Relaxed surfaces of Bi2Al8O15 (C2/c)

Miller indices refer to the conventional cell with roughly a = 40.7 Å, b = 4.8 Å, c = 5.2 Å, beta = 93.2°. A slab's termination, or an adsorbate's site, needn't be the most stable one. Unless it was free, the lattice is the bulk crystal's, which may come from another functional.

A (100) slab (16 Al, 4 Bi and 30 O atoms), relaxed in r2SCAN:
50
Lattice="4.801 0 0 0 5.1795 0 0 0 34.534" pbc="T T F"
O 2.84 3.747 7.448
Bi 1.441 4.714 8.612
Bi 3.736 2.345 8.893
O 3.081 0.364 9.598
O 1.778 2.871 9.662
O 4.358 2.172 11.044
O 0.45 4.729 11.037
Al 3.638 0.362 11.385
Al 1.191 2.992 11.414
O 2.143 1.498 12.058
O 2.676 4.083 12.056
Al 1.202 0.052 12.757
Al 3.598 2.632 12.786
O 4.339 0.818 13.143
O 0.466 3.395 13.158
O 2.864 2.549 14.48
O 1.936 5.139 14.47
Al 3.599 0.728 14.841
Al 1.202 3.321 14.845
O 0.269 1.863 15.544
O 4.531 4.454 15.542
Al 1.2 0.407 16.235
Al 3.601 2.996 16.238
O 2.865 1.177 16.595
O 1.936 3.769 16.595
O 0.465 0.317 17.939
O 4.337 2.909 17.939
Al 3.601 1.09 18.296
Al 1.2 3.679 18.299
O 2.132 2.223 18.99
O 2.67 4.812 18.992
Al 1.199 0.765 19.689
Al 3.603 3.358 19.693
O 4.337 1.537 20.054
O 0.464 4.127 20.064
O 1.934 0.691 21.376
O 2.863 3.268 21.391
Al 3.603 1.454 21.748
Al 1.199 4.034 21.777
O 4.526 0.003 22.478
O 0.257 2.588 22.476
Al 1.21 1.095 23.12
Al 3.563 3.724 23.149
O 2.844 1.914 23.489
O 1.95 4.536 23.497
O 0.622 1.215 24.872
O 4.12 3.722 24.936
Bi 3.466 1.742 25.641
Bi 0.96 4.551 25.922
O 4.362 0.339 27.086

A (31-2) slab (80 Al, 20 Bi and 150 O atoms), relaxed in r2SCAN:
250
Lattice="10.9099 0 0 4.0526 20.2237 0 0 0 25.767" pbc="T T F"
O 4.051 3.257 6.943
O 5.34 6.122 7.117
O 5.552 12.661 7.06
Bi 8.301 0.896 7.389
O 3.266 14.025 7.438
Al 5.127 14.365 7.417
O 6.845 15.158 7.536
Bi 2.321 2.426 7.646
Al 4.85 7.723 7.629
O 4.199 9.57 7.557
O 4.603 16.095 7.623
Al 4.907 4.562 7.655
O 3.071 7.369 7.674
Al 5.034 11.119 7.664
O 12.02 15.552 7.808
O 6.526 8.448 7.898
O 11.668 8.538 7.964
Al 13.828 15.808 8.033
Bi 11.443 17.585 8.024
Bi 8.23 18.474 8.026
Al 2.37 9.148 8.119
O 12.798 11.035 8.154
O 9.145 16.511 8.194
O 13.545 17.704 8.161
O 6.683 0.044 8.303
O 1.623 4.354 8.271
Al 2.68 12.634 8.327
O 8.405 2.69 8.412
Al 2.464 5.968 8.541
Al 8.253 14.822 8.525
O 8.836 9.571 8.579
O 6.406 17.966 8.628
O 6.261 4.224 8.713
O 6.46 10.918 8.748
Al 8.366 11.241 8.733
Al 8.056 7.967 8.759
O 10.007 11.984 8.813
O 9.592 0.357 8.934
O 3.463 1.105 8.904
Al 5.975 16.233 8.917
Al 8.065 4.36 8.964
O 7.795 13.067 8.967
O 9.766 5.001 9.072
O 4.183 11.945 9.077
O 3.975 5.16 9.206
O 7.571 6.265 9.2
Al 6.031 12.736 9.347
O 5.262 14.35 9.328
Al 5.956 9.258 9.487
Al 11.542 11.379 9.486
O 12.366 13.202 9.471
Al 5.803 5.91 9.569
O 4.992 7.594 9.571
Al 11.384 8.052 9.592
O 9.851 14.569 9.588
Al 11.703 14.906 9.551
Bi 5.356 1.678 9.704
O 12.113 6.366 9.717
Al 11.36 4.529 9.806
O 13.573 15.575 9.832
Bi 3.881 18.729 9.761
O 9.609 7.631 9.898
O 2.436 8.772 9.983
O 7.585 15.696 10.01
O 11.206 16.758 10.005
O 11.071 2.749 10.143
O 8.877 18.245 10.099
Al 9.378 16.429 10.184
O 11.003 9.821 10.306
Al 9.373 12.919 10.33
O 7.366 8.695 10.389
O 4.983 16.692 10.424
Bi 9.253 1.828 10.516
Al 9.198 9.455 10.487
Al 9.107 5.97 10.58
O 8.444 11.173 10.598
O 4.765 9.852 10.74
Al 4.184 15.015 10.732
O 8.111 4.285 10.77
Al 3.857 8.137 10.949
O 13.096 11.249 10.939
Al 3.997 11.536 10.892
O 4.237 2.955 11.055
O 1.919 4.412 11.066
Al 3.708 4.672 11.094
O 5.854 12.265 11.061
O 13.284 18.291 11.079
O 5.598 5.371 11.281
O 10.83 12.366 11.27
O 3.554 13.378 11.316
Al 12.823 16.585 11.368
O 10.561 5.406 11.522
O 3.297 6.505 11.543
Al 12.507 9.597 11.533
Al 12.619 13.043 11.462
O 11.91 14.794 11.484
Bi 7.518 19.043 11.546
O 5.127 0.545 11.555
O 10.672 0.583 11.639
Al 1.426 6.156 11.673
O 8.204 13.492 11.697
O 11.68 7.886 11.766
Al 7.461 15.194 11.787
O 7.951 6.535 12.013
Al 7.359 11.712 11.968
O 5.663 14.817 11.966
O 9.323 15.964 11.966
Al 7.234 8.216 12.131
Bi 1.226 2.144 12.193
Al 7.136 4.786 12.185
O 5.41 7.898 12.238
O 9.062 8.982 12.271
O 3.416 15.969 12.292
O 7.059 16.985 12.29
Al 5.209 16.714 12.446
O 3.134 9.027 12.502
O 6.782 10.069 12.585
Al 5.065 13.207 12.632
O 5.031 18.494 12.611
O 6.678 3.063 12.714
Al 4.964 9.729 12.747
O 11.695 17.025 12.747
Bi 10.943 19.272 12.694
O 4.241 11.439 12.791
Al 4.818 6.268 12.871
Al 10.837 15.34 12.896
O 3.96 4.583 13.02
O 11.414 10.17 12.976
Al 10.691 11.879 13.02
Bi 4.712 2.336 13.073
Al 10.589 8.401 13.135
O 8.977 18.545 13.053
O 10.624 3.114 13.156
O 8.873 11.539 13.182
Al 10.446 4.894 13.321
O 12.521 12.581 13.265
O 8.596 4.623 13.477
O 1.329 5.639 13.475
O 6.593 12.627 13.496
O 10.245 13.71 13.529
Al 8.421 13.393 13.636
Al 8.519 16.822 13.582
Bi 14.429 19.464 13.574
O 6.332 5.644 13.801
O 9.992 6.791 13.801
Al 8.296 9.897 13.799
O 7.704 15.073 13.754
Al 8.193 6.414 13.98
O 3.975 13.722 14.001
O 0.93 0.801 14.128
O 7.451 8.117 14.07
Al 3.32 15.452 14.094
O 6.475 0.839 14.212
Bi 8.137 2.565 14.221
Al 3.148 12.011 14.234
O 12.358 15.103 14.224
O 5.094 16.202 14.245
O 3.745 6.814 14.283
Al 3.036 8.565 14.305
Al 2.832 5.024 14.399
O 12.101 8.23 14.451
O 4.825 9.242 14.497
O 10.057 16.238 14.486
O 2.371 3.317 14.688
O 9.801 9.343 14.706
Al 11.947 16.936 14.673
O 13.736 17.196 14.701
O 11.418 18.653 14.712
O 2.559 10.359 14.828
Al 11.798 13.471 14.818
Al 11.658 10.072 14.875
Al 11.471 6.593 15.035
O 10.89 11.756 15.027
O 7.544 17.323 14.997
O 7.211 10.435 15.169
Al 6.548 15.638 15.187
O 10.672 4.916 15.343
Al 6.457 12.153 15.28
Bi 6.402 19.78 15.251
Al 6.282 8.689 15.437
O 8.289 12.913 15.378
O 4.652 11.787 15.461
Al 6.277 5.179 15.583
O 4.584 18.859 15.624
O 6.778 3.363 15.668
O 4.449 4.85 15.762
O 8.07 5.912 15.757
O 13.219 12.836 15.784
O 2.082 6.033 15.935
O 6.046 13.977 15.869
Bi 0.865 2.879 16.006
O 3.542 15.242 16.05
Al 4.295 17.079 15.961
Bi 10.299 19.93 16.063
Al 3.952 6.702 16.216
O 5.804 7.039 16.179
Al 4.271 13.556 16.175
O 10.663 14.014 16.196
Al 9.852 15.699 16.198
O 3.289 8.406 16.296
Al 4.113 10.229 16.281
Al 9.699 12.35 16.28
O 10.393 7.258 16.439
Al 9.624 8.872 16.42
O 8.084 15.343 16.567
O 11.68 16.448 16.561
O 11.472 9.663 16.69
O 5.889 16.607 16.695
O 2.011 1.027 16.833
Al 9.68 5.376 16.85
O 7.86 8.541 16.8
Al 7.59 17.248 16.803
O 8.139 0.279 16.863
O 5.648 9.624 16.955
Al 7.289 10.367 17.034
O 9.195 10.69 17.019
Al 7.599 13.641 17.008
O 9.249 3.642 17.139
O 9.394 17.384 17.054
Al 7.402 6.786 17.242
O 6.819 12.037 17.188
Al 13.191 15.64 17.226
Al 2.065 8.974 17.44
O 7.25 18.918 17.355
O 4.92 1.34 17.464
O 14.032 17.254 17.496
O 2.11 3.904 17.606
O 6.51 5.097 17.573
O 2.857 10.573 17.613
Al 13.285 12.46 17.648
Bi 7.425 3.134 17.741
Bi 4.212 4.023 17.743
Al 1.827 5.8 17.734
O 3.987 13.07 17.803
O 9.129 13.16 17.869
O 3.635 6.056 17.959
O 11.052 5.513 18.144
Al 10.621 10.489 18.103
Al 10.805 13.885 18.138
O 12.584 14.239 18.093
Al 10.748 17.046 18.112
Bi 13.334 19.182 18.121
O 8.81 6.45 18.231
O 11.456 12.038 18.21
Al 10.528 7.243 18.35
O 12.389 7.583 18.329
Bi 3.301 0.488 18.378
O 10.315 15.486 18.65
O 10.103 8.947 18.707
O 11.604 18.351 18.824

A (110) slab (48 Al, 12 Bi and 90 O atoms), relaxed in r2SCAN with the first 69 atoms held:
150
Lattice="5.1795 0 0 -1.0933 20.217 0 0 0 29.4036" pbc="T T F"
Al 1.45 14.003 11.632
O 4.453 7.717 11.815
Al 3.699 15.367 11.757
O 2.908 10.119 11.906
O 4.743 3.165 11.997
O 1.537 12.224 12.158
Bi 1.718 17.951 12.178
O 3.399 5.257 12.26
O 1.864 7.653 12.349
Bi 4.958 0.823 12.548
O 3.744 17.078 12.504
O 0 14.611 12.639
Al 2.977 3.433 12.747
O 0.318 10.008 12.828
Al 0.046 4.788 12.948
O 2.932 1.594 13.069
O 4.127 12.114 13.079
Al 3.319 6.847 13.193
O 2.59 14.547 13.174
Al 0.407 8.23 13.356
O 0.202 19.371 13.402
Al 3.679 10.277 13.601
O 2.791 19.353 13.555
O 1.496 3.96 13.783
Al 0.767 11.66 13.765
O -0.04 6.392 13.879
O 1.154 16.913 13.888
Al 4.04 13.719 14.01
O 3.768 8.499 14.13
Al 1.109 15.074 14.21
O 4.086 3.896 14.318
Bi -0.872 17.684 14.41
O 0.342 1.428 14.454
O 2.223 10.854 14.608
O 0.687 13.25 14.697
Bi 2.368 0.556 14.779
O 2.549 6.282 14.799
O -0.657 15.342 14.96
O 1.178 8.388 15.052
O -0.367 10.79 15.142
Al 0.387 3.14 15.201
Al 2.636 4.504 15.325
Al 0.729 6.563 15.573
O 3.277 13.139 15.621
Al 2.997 7.945 15.74
O 2.153 2.702 15.867
O 1.933 15.234 15.858
Al 1.09 9.992 15.985
O 0.81 4.797 16.104
Al 3.357 11.374 16.151
Al 1.45 13.433 16.399
Al 3.699 14.797 16.524
O 4.453 7.147 16.582
O 2.908 9.548 16.673
O 4.743 2.595 16.764
O 1.537 11.654 16.926
Bi 1.718 17.381 16.945
O 3.399 4.687 17.027
O 1.864 7.083 17.116
Bi 4.958 0.253 17.315
O 3.744 16.508 17.271
O 0 14.041 17.407
Al 2.977 2.863 17.514
O 0.318 9.438 17.595
Al 0.046 4.218 17.715
O 2.932 1.024 17.837
O 4.127 11.544 17.846
O 2.59 13.977 17.941
Al 3.319 6.277 17.96
O 4.719 3.914 7.227
Bi 1.707 18.595 7.198
Bi 4.926 1.771 7.446
O 3.644 17.751 7.396
O 3.468 5.933 7.576
O 1.818 8.276 7.613
O 2.794 2.38 7.955
Al 3.042 4.209 8.049
O 0.229 10.602 8.167
Al -0.061 5.416 8.299
O 2.7 20.135 8.342
Al 3.082 7.445 8.432
O 4.178 12.698 8.425
O 2.391 15.013 8.38
O 0.164 19.894 8.431
Al 0.564 8.895 8.621
O 1.488 4.64 8.932
Al 3.773 10.899 8.938
O 1.056 17.4 8.867
O -0.026 7.055 9.074
Al 0.638 12.195 9.12
Al 3.686 14.226 9.195
O 3.746 9.071 9.281
Bi -0.943 18.148 9.293
O 0.3 2.062 9.474
Al 1.166 15.595 9.459
Bi 2.357 1.086 9.623
O 4.073 4.494 9.618
O 2.218 11.429 9.789
O 0.749 13.781 9.96
O -0.664 15.789 9.967
O 2.53 6.865 10.083
O 1.193 8.979 10.343
Al 0.388 3.658 10.438
O -0.381 11.339 10.497
Al 2.597 5.088 10.614
Al 0.718 7.152 10.799
O 3.256 13.706 10.909
Al 3.004 8.513 10.967
O 2.128 3.313 11.074
O 1.939 15.83 11.1
O 0.788 5.384 11.321
Al 1.103 10.55 11.262
Al 3.341 11.96 11.432
Al 0.419 7.65 18.135
O 0.21 18.856 18.206
Al 3.702 9.695 18.317
O 2.807 18.787 18.279
O 1.505 3.419 18.477
Al 0.762 11.118 18.499
O -0.053 5.82 18.602
Al 4.085 13.158 18.697
O 1.189 16.339 18.713
O 3.789 7.938 18.846
Al 1.169 14.51 19.103
O 4.096 3.358 19.16
O 2.203 10.25 19.249
Bi -0.863 17.189 19.189
O 0.267 0.925 19.315
O 0.691 12.682 19.426
O 2.568 5.739 19.624
Bi 2.358 0.127 19.663
O -0.659 14.777 19.759
Al 0.49 2.675 19.895
O 1.17 7.761 19.9
Al 2.54 3.955 20.01
O -0.371 10.165 19.965
O 3.424 12.432 20.234
Al 0.51 5.964 20.34
Al 3.159 7.449 20.499
O 2.146 2.184 20.571
Al 1.175 9.466 20.657
O 0.881 4.262 20.794
Al 3.216 10.761 20.772
O 1.949 14.37 20.902
Al 3.666 13.96 21.116
O 4.417 6.593 21.319
Al 0.992 12.798 21.263
O 2.805 9.005 21.35
O 1.585 11.143 21.579
O -0.328 13.406 22.218

A (112) slab (80 Al, 20 Bi and 150 O atoms), relaxed in r2SCAN:
250
Lattice="10.9099 0 0 1.5937 20.1837 0 0 0 25.899" pbc="T T F"
O 6.216 12.729 6.73
O 2.266 2.313 6.804
Bi 0.34 1.629 7.042
O 4.168 10.238 7.008
O 3.442 5.205 7.369
Al 7.469 13.683 7.362
Al 5.276 11.442 7.527
O 9.157 14.276 7.528
Al 3.107 3.566 7.646
O 7.429 6.813 7.561
O 9.042 9.699 7.651
Bi 7.164 17.537 7.725
O 3.643 14.409 7.773
O 6.8 15.26 7.8
Al 10.648 10.322 7.964
O 1.429 10.786 8.006
O 6.587 1.41 8.221
O 10.666 3.309 8.158
Al 8.406 8.074 8.189
O 1.214 6.29 8.274
Al 3.048 6.665 8.256
O 10.001 11.94 8.316
Al 5.108 15.078 8.289
O 1.066 0.215 8.417
Al 3.099 10.076 8.356
O 6.658 10.726 8.396
Al 10.644 13.664 8.384
O 11.535 15.278 8.483
O 5.044 16.893 8.466
O 4.467 3.028 8.597
O 4.707 7.301 8.628
O 2.396 8.38 8.727
Al 8.297 11.311 8.722
Bi 10.86 17.317 8.725
Bi 3.191 0.384 8.839
Al 6.277 3.077 8.835
Al 0.675 4.73 8.812
Al 6.33 6.634 8.892
O 9.873 7.386 8.904
O 8.832 16.667 8.928
O 3.994 11.862 8.953
O 7.937 3.739 9.105
O 7.651 13.114 9.107
Al 0.7 7.825 9.214
Al 3.238 13.49 9.226
O 7.119 18.963 9.154
O 2.172 3.824 9.281
Al 8.517 14.884 9.334
O 1.364 13.089 9.358
O 5.8 4.921 9.494
O 9.137 1.351 9.625
O 7.186 8.327 9.572
O 10.919 9.64 9.625
Al 9.502 3.161 9.702
Al 4.06 4.523 9.819
Bi 3.429 17.272 9.784
Al 0.999 11.347 9.864
O 5.171 14.226 9.871
Bi 7.065 0.523 9.983
O 4.623 9.597 9.982
Al 6.411 9.919 9.99
O 10.343 4.875 10.062
O 3.198 6.114 10.136
O 10.016 14.143 10.077
Al 4.182 7.862 10.313
O 8.342 10.615 10.35
Al 11.919 14.769 10.326
O 2.813 15.104 10.29
O 10.461 18.902 10.315
O 4.563 19.058 10.429
O 2.579 1.395 10.53
O 7.884 6.107 10.541
Al 9.639 6.513 10.504
O 6.296 2.632 10.631
O 2.4 10.603 10.578
Al 6.605 13.375 10.658
O 11.476 16.535 10.686
Al 7.281 4.419 10.761
Al 4.159 11.258 10.812
O 7.49 15.163 10.783
O 11.069 2.652 10.884
O 0.63 7.121 10.868
O 6.008 11.653 10.86
Bi 10.434 0.388 10.954
Al 1.968 3.024 11.009
Al 9.821 9.844 11.132
O 5.573 7.121 11.161
O 10.684 11.643 11.224
O 3.47 12.935 11.304
O 3.823 3.625 11.371
Al 7.354 7.721 11.388
O 9.226 8.136 11.407
O 4.651 16.515 11.391
Bi 6.601 17.385 11.395
Al 4.288 14.641 11.512
O 8.776 3.56 11.558
Al 2.131 6.371 11.642
Al 9.931 13.278 11.732
O 1.507 4.644 11.85
O 2.97 8.098 11.755
O 6.686 9.436 11.847
O 8.112 12.914 11.789
Al 10.567 4.244 11.929
O 11.791 13.977 12.003
Al 7.54 11.161 12.06
Al 5.353 2.819 12.161
Al 2.27 9.75 12.188
Bi 10.284 17.382 12.194
Bi 2.863 0.259 12.349
O 4.799 1.055 12.263
O 6.157 4.597 12.303
O 11.352 9.402 12.261
O 5.858 13.997 12.346
O 9.91 5.917 12.379
O 4.066 10.424 12.541
Al 10.767 7.666 12.594
O 9.526 14.964 12.604
O 9.181 0.993 12.656
Al 5.448 6.257 12.729
Al 7.723 14.649 12.707
O 3.63 5.88 12.82
O 9.075 10.43 12.81
Al 2.383 13.172 12.781
O 2.158 2.452 12.862
O 11.899 18.725 12.851
O 3.279 14.883 13.037
O 6.042 18.794 13.048
Al 3.054 4.163 13.118
O 7.272 6.905 13.089
O 1.808 11.455 13.079
Al 8.625 2.687 13.192
Al 10.899 11.079 13.17
O 7.166 16.342 13.243
O 6.821 2.372 13.295
Al 5.581 9.67 13.305
O 1.372 6.911 13.358
O 6.437 11.418 13.52
O 10.49 3.338 13.553
O 4.996 7.933 13.638
O 10.19 12.739 13.596
O 11.548 16.28 13.636
Bi 2.575 17.076 13.55
Al 3.167 7.586 13.711
Al 10.994 14.517 13.738
Bi 7.658 20.137 13.705
Al 8.807 6.174 13.839
O 4.557 3.358 13.896
O 3.93 12.691 14.049
Al 5.781 13.092 13.97
O 8.235 4.422 14.111
O 9.661 7.899 14.052
O 2.467 9.238 14.144
Al 6.416 4.058 14.167
Al 3.307 10.965 14.257
O 7.571 13.776 14.341
Al 1.15 2.694 14.387
O 0.786 0.82 14.508
O 7.122 9.199 14.492
Al 8.993 9.615 14.511
O 1.614 13.711 14.528
Bi 11.34 20.134 14.504
O 1.967 4.4 14.595
O 5.663 5.693 14.675
O 10.774 10.214 14.738
Al 6.526 7.491 14.767
Al 3.47 14.312 14.89
Bi 5.913 16.947 14.945
O 10.34 5.683 15.039
O 4.808 10.215 15.031
O 5.278 14.683 15.015
O 8.858 2.172 15.116
Al 1.278 6.077 15.087
Al 9.067 12.916 15.138
O 4.871 0.8 15.213
Al 9.743 3.961 15.241
O 3.037 6.733 15.321
O 10.051 14.704 15.268
Al 6.709 10.822 15.395
O 8.464 11.228 15.358
O 2.859 15.94 15.369
O 8.005 6.72 15.549
O 2.468 18.461 15.47
O 2.624 2.231 15.609
Al 4.429 2.566 15.573
Al 1.256 9.473 15.586
O 7.481 18.617 15.584
O 6.331 3.192 15.822
O 2.24 11.221 15.763
O 6.005 12.46 15.837
Al 9.937 7.417 15.909
O 0.815 7.738 15.917
Bi 9.282 16.812 15.916
O 0.267 3.109 16.028
Al 4.438 5.988 16.035
Bi 2.008 0.064 16.115
Al 1.378 12.813 16.08
Al 6.845 14.174 16.197
O 5.429 7.696 16.274
O 9.162 9.009 16.327
O 7.211 15.984 16.274
O 10.548 12.414 16.405
O 4.074 4.246 16.541
Al 7.83 2.451 16.565
O 3.265 13.512 16.618
Al 2.2 3.845 16.673
Al 4.738 9.51 16.685
O 10.822 18.556 16.745
O 8.697 4.222 16.792
O 8.41 13.596 16.794
O 1.443 5.473 16.946
O 7.515 0.668 16.971
O 6.475 9.95 16.995
Al 10.017 10.702 17.007
Al 4.762 12.605 17.087
Al 10.071 14.259 17.064
Bi 2.247 16.951 17.06
Bi 5.488 0.018 17.174
Al 8.051 6.024 17.177
O 3.042 8.956 17.172
O 11.641 10.034 17.271
O 11.881 14.307 17.302
O 0.394 0.442 17.433
O 4.813 2.057 17.416
Al 5.703 3.671 17.515
O 9.689 6.609 17.503
Al 2.338 7.259 17.543
O 4.371 17.12 17.482
Al 0.329 2.258 17.61
O 6.347 5.395 17.583
Al 2.39 10.671 17.643
O 4.223 11.046 17.625
Al 7.942 9.261 17.71
O 5.682 14.027 17.741
O 9.761 15.925 17.678
O 4.009 6.55 17.893
Al 5.7 7.014 17.935
O 9.547 2.075 18.099
O 1.794 2.927 18.126
O 7.305 7.636 18.248
Bi 10.777 19.982 18.174
O 8.919 10.522 18.338
Al 2.331 13.769 18.253
O 7.191 3.059 18.371
Al 11.072 5.893 18.372
Al 8.878 3.653 18.537
O 1.996 12.131 18.53
O 1.269 7.098 18.891
Bi 5.098 15.706 18.857
O 3.171 15.022 19.095
O 10.131 4.606 19.169

A (20-1) slab (48 Al, 12 Bi and 90 O atoms), relaxed in r2SCAN with the first 64 atoms held:
150
Lattice="4.801 0 0 2.4005 20.4856 0 0 0 29.4063" pbc="T T F"
O 5.265 11.074 11.452
Bi 3.677 19.005 11.638
O 2.67 5.019 11.66
Al 6.037 16.321 11.713
O 1.935 14.519 11.777
O 4.532 8.519 11.998
O 5.498 18.082 12.026
O 1.703 2.404 12.305
O 2.669 11.967 12.333
Al 1.165 4.165 12.618
O 5.266 5.967 12.554
Bi 3.524 1.48 12.693
O 4.532 15.467 12.671
O 1.936 9.412 12.879
Al 1.202 7.606 12.97
Al 3.598 5.438 13.225
O 5.264 12.879 13.219
Al 6.001 11.063 13.305
O 4.349 3.652 13.354
O 4.724 20.227 13.434
O 1.949 16.317 13.514
Al 3.601 8.906 13.563
Al 5.998 14.531 13.644
O 2.864 7.09 13.65
Al 3.602 12.363 13.899
O 4.337 10.557 13.99
O 2.131 4.502 14.198
Bi 5.925 18.489 14.176
O 2.866 14.002 14.315
Al 3.565 15.805 14.251
O 5.07 8.002 14.535
O 4.104 17.566 14.563
O 3.098 1.887 14.843
O 2.132 11.45 14.871
O 4.336 5.45 15.092
Bi 1.277 0.964 15.23
Al 3.636 3.648 15.156
O 5.07 14.95 15.208
O 2.865 8.895 15.417
Al 3.599 7.09 15.507
Al 1.203 4.922 15.763
Al 3.601 10.546 15.843
O 4.338 12.362 15.756
O 0.452 3.136 15.892
O 4.878 19.711 15.972
Al 1.2 8.39 16.101
O 2.852 15.8 16.052
O 1.937 6.574 16.188
Al 3.604 14.014 16.181
Al 6 11.846 16.437
O 5.265 10.041 16.528
O 2.67 3.986 16.736
Bi 3.677 17.972 16.714
Al 6.037 15.288 16.788
O 1.935 13.486 16.852
O 4.532 7.485 17.073
O 5.498 17.049 17.101
O 1.703 1.37 17.381
O 2.669 10.934 17.409
O 5.266 4.934 17.629
Al 1.165 3.131 17.694
O 4.532 14.434 17.746
Bi 3.524 0.447 17.768
O 1.936 8.378 17.954
O 1.953 4.358 6.619
Bi 3.11 2.756 7.295
O 2.545 12.791 7.257
O 5.283 7.099 7.45
Al 1.116 5.363 7.691
O 1.768 10.26 7.746
O 4.465 16.541 7.692
O 1.532 1.524 7.811
Bi 5.278 18.448 7.758
Al 1.227 8.598 8.099
O 4.326 4.856 8.209
Al 6.002 12.218 8.18
O 5.151 13.881 8.162
O 6.74 17.142 8.341
Al 3.744 6.562 8.386
O 2.944 8.17 8.405
Al 3.335 10.102 8.609
Al 3.486 13.417 8.552
Al 5.834 15.481 8.593
O 4.352 11.527 8.811
O 2.158 5.713 9.11
O 2.762 14.974 9.183
Al 3.443 16.757 9.24
O 4.045 18.499 9.445
O 2.976 3.012 9.509
O 5.018 9.019 9.498
O 2.121 12.41 9.822
Bi 1.227 1.788 9.974
Al 3.622 4.584 10.105
O 4.342 6.556 10.082
O 5.016 15.917 10.171
O 2.838 9.919 10.359
Al 3.605 8.169 10.525
Al 1.199 5.945 10.747
O 4.342 13.366 10.73
O 2.462 0.266 10.752
O 5.246 4.24 10.765
Al 3.607 11.691 10.773
O 2.822 16.772 10.98
O 1.936 7.63 11.094
Al 1.176 9.46 11.065
Al 3.608 15.005 11.119
Al 6 12.902 11.353
Al 1.201 6.55 18.053
Al 3.594 4.447 18.287
Al 1.224 9.992 18.341
O 5.266 11.823 18.312
O 4.38 2.68 18.426
Al 3.594 7.762 18.634
O 1.956 15.213 18.642
O 2.86 6.087 18.676
Al 6.002 13.507 18.659
O 4.74 19.187 18.654
Al 3.597 11.284 18.881
O 4.363 9.533 19.048
O 2.185 3.536 19.235
O 2.859 12.896 19.325
Al 3.579 14.868 19.302
Bi 5.975 17.664 19.432
O 5.081 7.043 19.585
O 2.184 10.433 19.908
O 4.226 16.44 19.897
O 3.156 0.954 19.962
Al 3.759 2.695 20.166
O 4.44 4.479 20.223
O 5.044 13.74 20.296
O 2.85 7.925 20.596
Al 1.367 3.972 20.814
Al 3.867 9.35 20.797
Al 3.715 6.036 20.854
O 4.258 11.282 21.002
Al 3.458 12.89 21.02
O 0.462 2.31 21.065
O 2.051 5.572 21.244
Al 1.2 7.234 21.227
O 2.875 14.597 21.197
Al 5.974 10.854 21.307
Bi 1.923 1.004 21.649
O 5.669 17.929 21.595
O 2.737 2.912 21.714
O 5.433 9.192 21.661
Al 6.086 14.089 21.715
O 1.918 12.353 21.957
O 4.656 6.662 22.15
Bi 4.091 16.696 22.112
O 5.249 15.094 22.788
